Relaxed structures: Pmmn Cu3Al(001) on Pna21 MgSiN2(120)

3 cells of Cu3Al(001) on 1 of MgSiN2(120), with [010] along [001]; the film is strained by −1.5% and −2.4% in the plane and +1.8% along its normal. The learned potential PET-MAD placed the film on the substrate, for up to three pairs of terminations. DFT then relaxed up to 6 Å on each side of the interface, with the rest of the substrate held and the rest of the film rigid, and the same atoms of each slab alone.

The interface (18 Al, 54 Cu, 28 Mg, 56 N and 28 Si atoms), relaxed in r2SCAN+rVV10:
184
Lattice="4.9739 0 0 0 12.3389 0 0 0 44.8" pbc="T T F"
N 3.157 0.711 6.548
N 2.899 9.668 6.741
N 3.173 3.982 6.911
Mg 4.883 6.845 6.88
Mg 4.889 9.928 6.88
Si 4.661 0.737 7.099
N 2.875 6.804 7.088
Si 4.768 3.778 7.154
N 0.399 2.252 7.519
Mg 2.466 11.441 7.536
Mg 2.424 2.225 7.601
N 0.701 5.089 7.608
Si 2.45 5.313 7.74
Si 2.456 8.383 7.721
N 0.426 11.732 7.82
N 0.693 8.348 7.968
N 3.179 8.498 9.339
N 2.852 5.16 9.458
Si 4.892 8.528 9.514
Si 4.906 11.593 9.536
Mg 4.954 2.258 9.65
Mg 4.963 5.429 9.618
N 3.19 11.806 9.596
N 2.855 2.281 9.767
N 0.39 10.07 10.225
N 0.701 0.533 10.411
Mg 2.49 10.062 10.45
Si 2.433 0.73 10.49
Si 2.424 3.819 10.491
Mg 2.477 6.977 10.451
N 0.393 7.195 10.566
N 0.692 3.832 10.714
N 3.18 4.025 12.037
N 2.87 0.667 12.197
Mg 4.971 0.889 12.307
Si 4.909 4.029 12.26
Si 4.909 7.111 12.255
Mg 4.971 10.129 12.283
N 3.18 7.307 12.36
N 2.87 10.126 12.531
N 0.383 5.571 12.973
N 0.694 8.39 13.143
Mg 2.485 2.469 13.196
Mg 2.485 5.568 13.22
Si 2.422 8.586 13.248
Si 2.422 11.668 13.243
N 0.383 2.691 13.306
N 0.694 11.672 13.466
N 3.18 11.878 14.785
N 2.87 8.52 14.945
Si 4.909 2.625 15.003
Mg 4.971 5.643 15.031
Si 4.909 11.882 15.008
N 3.18 2.821 15.108
Mg 4.971 8.742 15.055
N 2.87 5.64 15.279
N 0.383 1.085 15.72
N 0.694 3.904 15.891
Mg 2.485 10.322 15.944
Mg 2.485 1.082 15.968
Si 2.422 4.1 15.996
Si 2.422 7.182 15.991
N 0.383 10.544 16.054
N 0.694 7.186 16.214
N 3.18 7.391 17.534
N 2.87 4.034 17.693
Mg 4.971 1.157 17.779
Mg 4.971 4.256 17.803
Si 4.909 7.396 17.756
Si 4.909 10.477 17.751
N 3.18 10.674 17.857
N 2.87 1.154 18.027
N 0.383 8.938 18.469
N 0.694 11.756 18.639
Si 2.422 2.696 18.739
Mg 2.485 5.836 18.692
Mg 2.485 8.935 18.716
Si 2.422 11.953 18.744
N 0.383 6.058 18.802
N 0.694 2.7 18.962
N 3.175 2.901 20.284
N 2.873 11.882 20.44
Si 4.905 2.919 20.498
Si 4.917 5.991 20.512
Mg 4.968 8.989 20.51
Mg 4.967 12.108 20.533
N 3.186 6.181 20.608
N 2.881 8.996 20.77
N 0.378 4.447 21.238
Mg 2.472 1.327 21.436
N 0.705 7.272 21.392
N 0.382 1.586 21.53
Mg 2.478 4.446 21.451
Si 2.43 7.466 21.486
Si 2.417 10.535 21.48
N 0.687 10.533 21.635
N 3.177 10.729 23.028
Si 4.915 1.433 23.207
N 2.908 7.39 23.19
Si 4.92 10.772 23.177
Mg 4.954 4.478 23.336
Mg 0.012 7.676 23.328
N 3.191 1.663 23.355
N 2.869 4.478 23.53
N 0.437 12.277 23.838
N 0.691 2.697 24.164
Si 2.433 2.942 24.226
Si 2.396 6.039 24.183
Mg 2.528 9.146 24.245
N 0.69 6.072 24.339
N 0.417 9.513 24.273
Mg 2.484 12.258 24.305
Al 0.44 2.314 26.034
Al 0.379 10.255 25.978
Al 0.382 6.26 26.124
Cu 2.921 2.254 26.425
Cu 2.92 6.322 26.467
Cu 2.866 10.446 26.557
Cu 4.154 0.141 27.013
Cu 1.622 0.142 27.084
Cu 1.671 4.254 27.184
Cu 4.176 4.251 27.169
Cu 4.131 8.347 27.159
Cu 1.639 8.35 27.187
Cu 4.233 2.15 28.529
Cu 1.716 2.161 28.604
Cu 1.695 6.285 28.608
Cu 4.199 6.288 28.608
Cu 4.233 10.417 28.562
Cu 1.688 10.405 28.658
Cu 0.465 0.119 29.401
Al 2.961 0.128 29.375
Cu 0.464 4.218 29.424
Al 2.957 4.21 29.433
Cu 0.448 8.348 29.436
Al 2.943 8.337 29.435
Al 0.463 2.165 30.849
Cu 2.956 2.158 30.901
Al 0.464 6.282 30.864
Cu 2.951 6.279 30.913
Al 0.459 10.403 30.885
Cu 2.958 10.403 30.886
Cu 1.707 0.112 31.712
Cu 4.199 0.114 31.712
Cu 1.707 4.225 31.712
Cu 4.199 4.227 31.712
Cu 1.707 8.338 31.712
Cu 4.199 8.34 31.712
Cu 1.712 2.172 33.143
Cu 4.194 2.168 33.143
Cu 1.712 6.285 33.143
Cu 4.194 6.281 33.143
Cu 1.712 10.398 33.143
Cu 4.194 10.394 33.143
Cu 0.465 0.113 33.929
Al 2.952 0.114 33.929
Cu 0.465 4.226 33.929
Al 2.952 4.227 33.929
Cu 0.465 8.339 33.929
Al 2.952 8.34 33.929
Al 0.468 2.169 35.389
Cu 2.955 2.168 35.412
Al 0.468 6.282 35.389
Cu 2.955 6.281 35.412
Al 0.468 10.395 35.389
Cu 2.955 10.394 35.412
Cu 1.711 0.112 36.16
Cu 4.199 0.111 36.159
Cu 1.711 4.225 36.16
Cu 4.199 4.224 36.159
Cu 1.711 8.338 36.16
Cu 4.199 8.337 36.159
Cu 1.712 2.168 37.677
Cu 4.208 2.167 37.68
Cu 1.712 6.281 37.677
Cu 4.208 6.28 37.68
Cu 1.712 10.394 37.677
Cu 4.208 10.393 37.68
Cu 0.472 0.111 38.35
Al 2.958 0.112 38.395
Cu 0.472 4.224 38.35
Al 2.958 4.225 38.395
Cu 0.472 8.337 38.35
Al 2.958 8.338 38.395

The strained slab of Pmmn Cu3Al(001) alone (18 Al and 54 Cu atoms), relaxed in r2SCAN+rVV10:
72
Lattice="4.9739 0 0 0 12.3389 0 0 0 25.6" pbc="T T F"
Al 0.459 2.182 6.787
Cu 2.946 2.181 6.832
Al 0.459 6.294 6.787
Cu 2.946 6.294 6.832
Al 0.459 10.407 6.787
Cu 2.946 10.407 6.832
Cu 1.704 0.125 7.489
Cu 4.189 0.125 7.489
Cu 1.704 4.238 7.489
Cu 4.189 4.238 7.489
Cu 1.704 8.351 7.489
Cu 4.189 8.351 7.489
Cu 1.707 2.181 9.017
Cu 4.186 2.181 9.016
Cu 1.707 6.294 9.017
Cu 4.186 6.294 9.016
Cu 1.707 10.407 9.017
Cu 4.186 10.407 9.017
Cu 0.459 0.125 9.769
Al 2.946 0.125 9.805
Cu 0.459 4.238 9.769
Al 2.946 4.238 9.805
Cu 0.459 8.351 9.769
Al 2.946 8.351 9.805
Al 0.459 2.181 11.256
Cu 2.946 2.181 11.271
Al 0.459 6.294 11.256
Cu 2.946 6.294 11.271
Al 0.459 10.407 11.256
Cu 2.946 10.407 11.271
Cu 1.7 0.124 12.084
Cu 4.192 0.126 12.085
Cu 1.7 4.237 12.084
Cu 4.192 4.239 12.085
Cu 1.7 8.35 12.084
Cu 4.192 8.352 12.085
Cu 1.706 2.184 13.516
Cu 4.187 2.18 13.516
Cu 1.706 6.297 13.516
Cu 4.187 6.293 13.516
Cu 1.706 10.41 13.516
Cu 4.187 10.406 13.516
Cu 0.458 0.125 14.302
Al 2.945 0.126 14.302
Cu 0.458 4.238 14.302
Al 2.945 4.239 14.302
Cu 0.458 8.351 14.302
Al 2.945 8.351 14.302
Al 0.461 2.181 15.761
Cu 2.948 2.18 15.784
Al 0.461 6.294 15.761
Cu 2.948 6.293 15.784
Al 0.461 10.407 15.761
Cu 2.948 10.406 15.784
Cu 1.704 0.123 16.532
Cu 4.192 0.123 16.532
Cu 1.704 4.237 16.532
Cu 4.192 4.236 16.532
Cu 1.704 8.35 16.532
Cu 4.192 8.349 16.532
Cu 1.705 2.18 18.05
Cu 1.705 6.293 18.05
Cu 1.705 10.406 18.05
Cu 4.202 2.179 18.052
Cu 4.202 6.292 18.052
Cu 4.202 10.405 18.052
Cu 0.465 0.123 18.723
Cu 0.465 4.236 18.723
Cu 0.465 8.349 18.723
Al 2.951 0.124 18.768
Al 2.951 4.237 18.768
Al 2.951 8.35 18.768

The interface (18 Al, 54 Cu, 28 Mg, 56 N and 28 Si atoms), relaxed in r2SCAN+rVV10:
184
Lattice="4.9739 0 0 0 12.3389 0 0 0 44.8" pbc="T T F"
N 3.157 0.711 6.663
N 2.899 9.668 6.857
N 3.173 3.982 7.027
Mg 4.883 6.845 6.996
Mg 4.889 9.928 6.996
Si 4.661 0.737 7.215
N 2.875 6.804 7.204
Si 4.768 3.778 7.269
N 0.399 2.252 7.634
Mg 2.424 2.225 7.717
N 0.701 5.089 7.724
Mg 2.466 11.441 7.651
Si 2.456 8.383 7.837
Si 2.45 5.313 7.856
N 0.426 11.732 7.935
N 0.693 8.348 8.084
N 3.179 8.498 9.454
N 2.852 5.16 9.574
Si 4.892 8.528 9.63
Mg 4.963 5.429 9.734
Si 4.906 11.593 9.652
N 3.19 11.806 9.711
Mg 4.954 2.258 9.765
N 2.855 2.281 9.882
N 0.39 10.07 10.341
N 0.701 0.533 10.526
Si 2.433 0.73 10.606
Si 2.424 3.819 10.607
Mg 2.477 6.977 10.567
Mg 2.49 10.062 10.566
N 0.393 7.195 10.682
N 0.692 3.832 10.83
N 3.18 4.025 12.153
N 2.87 0.667 12.313
Mg 4.971 0.889 12.423
Si 4.909 4.029 12.376
Si 4.909 7.111 12.371
Mg 4.971 10.129 12.399
N 3.18 7.307 12.476
N 2.87 10.126 12.646
N 0.383 5.571 13.088
Mg 2.485 2.469 13.312
Mg 2.485 5.568 13.336
N 0.694 8.39 13.259
N 0.383 2.691 13.422
Si 2.422 8.586 13.364
Si 2.422 11.668 13.359
N 0.694 11.672 13.582
N 3.18 11.878 14.901
Si 4.909 2.625 15.119
Mg 4.971 5.643 15.147
N 2.87 8.52 15.061
Si 4.909 11.882 15.124
N 3.18 2.821 15.224
Mg 4.971 8.742 15.171
N 2.87 5.64 15.395
N 0.383 1.085 15.836
N 0.694 3.904 16.007
Mg 2.485 1.082 16.084
Si 2.422 4.1 16.112
Si 2.422 7.182 16.107
Mg 2.485 10.322 16.06
N 0.383 10.544 16.17
N 0.694 7.186 16.33
N 3.18 7.391 17.649
N 2.87 4.034 17.809
Mg 4.971 1.157 17.895
Mg 4.971 4.256 17.919
Si 4.909 7.396 17.872
Si 4.909 10.477 17.867
N 3.18 10.674 17.972
N 2.87 1.154 18.143
N 0.383 8.938 18.584
Mg 2.485 5.836 18.808
Mg 2.485 8.935 18.832
N 0.694 11.756 18.755
Si 2.422 2.696 18.855
N 0.383 6.058 18.918
Si 2.422 11.953 18.86
N 0.694 2.7 19.078
N 3.185 2.897 20.398
Si 4.916 2.909 20.622
Si 4.913 5.986 20.614
Mg 4.971 9.005 20.628
N 2.873 11.877 20.564
N 3.184 6.189 20.708
Mg 0.011 12.089 20.68
N 2.883 9.008 20.878
N 0.377 4.449 21.348
Mg 2.476 4.453 21.53
N 0.701 7.273 21.479
Mg 2.501 1.332 21.552
Si 2.423 7.476 21.572
Si 2.428 10.534 21.616
N 0.406 1.573 21.658
N 0.7 10.512 21.822
N 3.193 10.729 23.164
N 2.882 7.417 23.27
Si 4.973 1.444 23.363
Mg 4.961 7.636 23.38
Si 4.929 10.74 23.379
N 3.25 1.696 23.472
Mg 4.966 4.492 23.462
N 2.884 4.535 23.58
N 0.453 12.266 24.006
N 0.772 2.743 24.22
Si 2.352 6.063 24.227
Si 2.467 3.001 24.261
Mg 2.513 9.166 24.367
N 0.385 9.407 24.445
Mg 2.511 12.307 24.383
N 0.657 6.093 24.488
Cu 3.841 6.552 26.171
Al 0.091 8.761 26.217
Cu 1.244 2.542 26.259
Cu 3.738 2.548 26.328
Cu 1.365 6.604 26.315
Cu 1.352 10.799 26.413
Cu 3.747 10.805 26.467
Al 0.052 0.472 27.013
Cu 2.541 0.502 27.145
Cu 2.589 4.552 27.071
Cu 2.641 8.671 27.095
Al 0.078 4.579 27.157
Cu 0.098 6.741 28.441
Cu 0.062 2.487 28.527
Al 2.597 6.613 28.503
Cu 0.087 10.677 28.527
Al 2.533 2.524 28.564
Al 2.562 10.731 28.626
Cu 1.313 0.447 29.392
Cu 3.803 0.449 29.38
Cu 1.335 4.589 29.375
Cu 3.816 4.572 29.389
Cu 1.352 8.678 29.362
Cu 3.824 8.676 29.381
Cu 1.317 2.516 30.8
Cu 3.819 2.507 30.803
Cu 1.335 6.633 30.775
Cu 3.841 6.627 30.772
Cu 1.322 10.73 30.817
Cu 3.836 10.734 30.813
Cu 2.579 0.457 31.634
Cu 2.579 4.57 31.634
Cu 2.579 8.683 31.634
Al 0.092 0.456 31.653
Al 0.092 4.569 31.653
Al 0.092 8.682 31.653
Cu 0.093 2.512 33.1
Al 2.58 2.512 33.082
Cu 0.093 6.625 33.1
Al 2.58 6.625 33.082
Cu 0.093 10.738 33.1
Al 2.58 10.738 33.082
Cu 1.34 0.455 33.88
Cu 3.82 0.455 33.88
Cu 1.34 4.567 33.88
Cu 3.82 4.568 33.88
Cu 1.34 8.681 33.88
Cu 3.82 8.681 33.88
Cu 1.347 2.511 35.343
Cu 3.821 2.511 35.342
Cu 1.347 6.624 35.343
Cu 3.821 6.624 35.342
Cu 1.347 10.737 35.343
Cu 3.821 10.737 35.342
Al 0.093 0.455 36.1
Cu 2.582 0.454 36.084
Al 0.093 4.568 36.1
Cu 2.582 4.567 36.084
Al 0.093 8.681 36.1
Cu 2.582 8.68 36.084
Cu 0.102 2.509 37.625
Cu 0.102 6.622 37.625
Cu 0.102 10.735 37.625
Al 2.589 2.509 37.701
Al 2.589 6.622 37.701
Al 2.589 10.735 37.701
Cu 1.337 0.452 38.288
Cu 3.84 0.452 38.291
Cu 1.337 4.565 38.288
Cu 3.84 4.565 38.291
Cu 1.337 8.678 38.288
Cu 3.84 8.678 38.291

The strained slab of Pmmn Cu3Al(001) alone (18 Al and 54 Cu atoms), relaxed in r2SCAN+rVV10:
72
Lattice="4.9739 0 0 0 12.3389 0 0 0 25.6" pbc="T T F"
Cu 1.375 2.488 6.818
Cu 3.837 2.488 6.818
Cu 1.375 6.601 6.818
Cu 3.837 6.601 6.818
Cu 1.375 10.714 6.818
Cu 3.837 10.714 6.818
Al 0.119 0.432 7.425
Al 0.12 4.545 7.424
Al 0.119 8.658 7.425
Cu 2.606 0.432 7.492
Cu 2.607 4.545 7.491
Cu 2.606 8.658 7.491
Cu 0.118 2.489 9.032
Al 2.605 2.489 8.999
Cu 0.118 6.602 9.032
Al 2.605 6.602 8.998
Cu 0.118 10.715 9.032
Al 2.605 10.714 8.999
Cu 1.361 0.432 9.799
Cu 3.85 0.432 9.799
Cu 1.361 4.545 9.799
Cu 3.85 4.545 9.799
Cu 1.361 8.658 9.799
Cu 3.85 8.658 9.799
Cu 1.359 2.489 11.251
Cu 3.851 2.489 11.25
Cu 1.359 6.602 11.251
Cu 3.851 6.602 11.25
Cu 1.358 10.715 11.251
Cu 3.851 10.715 11.25
Al 0.118 0.432 12.085
Cu 2.604 0.433 12.066
Al 0.118 4.545 12.085
Cu 2.604 4.546 12.066
Al 0.118 8.658 12.085
Cu 2.604 8.659 12.066
Cu 0.118 2.488 13.532
Al 2.606 2.488 13.514
Cu 0.118 6.601 13.532
Al 2.606 6.601 13.514
Cu 0.118 10.714 13.532
Al 2.606 10.714 13.514
Cu 1.365 0.431 14.312
Cu 3.846 0.431 14.312
Cu 1.365 4.544 14.312
Cu 3.846 4.544 14.312
Cu 1.365 8.657 14.312
Cu 3.846 8.657 14.312
Cu 1.372 2.487 15.775
Cu 3.847 2.488 15.774
Cu 1.372 6.6 15.775
Cu 3.847 6.601 15.774
Cu 1.372 10.713 15.775
Cu 3.847 10.714 15.774
Al 0.119 0.431 16.532
Cu 2.607 0.43 16.516
Al 0.119 4.544 16.532
Cu 2.607 4.543 16.516
Al 0.119 8.657 16.532
Cu 2.607 8.656 16.516
Cu 0.127 2.485 18.057
Al 2.615 2.486 18.133
Cu 0.127 6.598 18.057
Al 2.615 6.599 18.133
Cu 0.127 10.711 18.057
Al 2.615 10.712 18.133
Cu 1.362 0.428 18.72
Cu 3.865 0.428 18.723
Cu 1.362 4.541 18.72
Cu 3.865 4.541 18.723
Cu 1.362 8.654 18.72
Cu 3.865 8.654 18.723
